Relaxed structures from a DFT study of Sn on Ti's site in TiC (Fm-3m)

They can include metastable forms and reference structures, such as a clean host or a free molecule. Learned potentials proposed many of the starting structures, and made any amorphous part.

A periodic cell (C64SnTi63), relaxed in PBEsol:
128
Lattice="0 8.5862 8.5862 8.5862 0 8.5862 8.5862 8.5862 0" pbc="T T T"
C 2.146 2.149 2.147
Ti 4.295 2.15 2.148
C 4.291 4.295 2.148
Ti 6.435 4.291 2.148
C 6.437 6.44 2.147
Ti 2.158 0.001 2.16
Ti 8.584 6.425 2.16
C 8.585 8.588 2.232
Ti 4.291 0.002 4.293
Ti 6.436 2.15 4.29
Ti 2.146 2.15 4.295
C 4.291 2.15 4.293
C 2.147 4.295 4.293
Ti 4.291 4.295 4.293
C 6.435 4.295 4.292
Ti 8.584 4.295 4.293
C 4.291 6.439 4.293
Ti 6.436 6.44 4.296
C 8.584 6.436 4.299
Ti 10.733 6.44 4.295
C 6.433 8.588 4.299
Ti 8.584 8.588 4.306
C 10.735 8.588 4.299
C 8.584 10.739 4.3
C 6.436 2.149 6.438
Ti 4.288 2.15 6.438
Ti 8.584 2.163 6.426
Ti 2.146 4.292 6.437
C 4.291 4.294 6.437
Ti 6.436 4.297 6.438
C 8.584 4.302 6.434
Ti 10.733 4.297 6.438
C 2.146 6.44 6.438
Ti 4.294 6.44 6.437
C 6.437 6.441 6.439
Ti 8.584 6.442 6.44
C 10.731 6.441 6.439
Ti 12.874 6.439 6.437
C 4.298 8.588 6.434
Ti 6.438 8.588 6.44
C 8.584 8.588 6.448
Ti 10.729 8.588 6.44
C 12.87 8.588 6.434
Ti 15.008 8.588 6.425
C 6.437 10.735 6.439
Ti 8.584 10.734 6.44
C 10.731 10.735 6.439
C 8.584 12.874 6.434
Ti 6.422 2.163 8.586
C 8.585 2.233 8.586
Ti 10.745 2.163 8.586
Ti 4.291 4.295 8.586
C 6.433 4.302 8.585
Ti 8.583 4.308 8.586
C 10.735 4.301 8.586
Ti 12.877 4.295 8.586
Ti 2.159 6.426 8.586
C 4.298 6.436 8.586
Ti 6.438 6.442 8.585
Ti 10.73 6.442 8.586
C 12.871 6.436 8.586
Ti 15.009 6.426 8.586
C 8.584 6.45 8.585
C 2.23 8.588 8.586
Ti 4.304 8.588 8.586
C 6.446 8.588 8.585
Ti 8.584 8.588 8.586
C 10.722 8.588 8.585
Ti 12.864 8.588 8.586
C 14.938 8.588 8.586
Sn 17.17 8.586 8.585
C 4.298 10.739 8.586
Ti 6.438 10.733 8.586
C 8.584 10.725 8.586
Ti 10.729 10.733 8.586
C 12.87 10.739 8.586
C 6.432 12.874 8.585
Ti 8.584 12.868 8.585
C 10.735 12.874 8.586
C 8.584 14.941 8.586
Ti 8.585 2.162 10.747
Ti 6.436 4.298 10.734
C 8.584 4.301 10.737
Ti 10.733 4.297 10.734
Ti 4.294 6.44 10.734
C 6.437 6.441 10.733
Ti 8.584 6.442 10.731
C 10.731 6.441 10.733
Ti 12.875 6.44 10.734
C 4.299 8.588 10.737
Ti 6.438 8.588 10.731
C 8.584 8.587 10.723
Ti 10.73 8.588 10.731
C 12.87 8.588 10.737
Ti 15.01 8.588 10.747
C 6.437 10.735 10.733
Ti 8.584 10.733 10.731
C 10.731 10.735 10.733
Ti 12.874 10.736 10.734
C 15.023 10.735 10.733
C 8.584 12.874 10.737
Ti 10.733 12.878 10.734
C 12.877 12.881 10.734
C 10.732 15.027 10.733
Ti 8.584 4.295 12.879
Ti 6.436 6.439 12.875
C 8.584 6.436 12.872
Ti 10.733 6.439 12.876
C 6.433 8.588 12.872
Ti 8.584 8.588 12.866
C 10.735 8.588 12.872
Ti 12.877 8.588 12.879
C 8.584 10.739 12.872
Ti 10.732 10.736 12.876
C 12.877 10.736 12.879
Ti 15.022 10.736 12.882
C 10.733 12.881 12.879
Ti 12.877 12.881 12.879
C 15.021 12.881 12.879
C 12.877 15.025 12.879
C 8.585 8.588 14.939
Ti 8.584 6.427 15.01
Ti 10.745 8.587 15.011
C 10.731 10.735 15.025
Ti 12.88 10.736 15.024
C 12.877 12.881 15.023
Ti 15.022 12.878 15.024
C 15.023 15.026 15.024
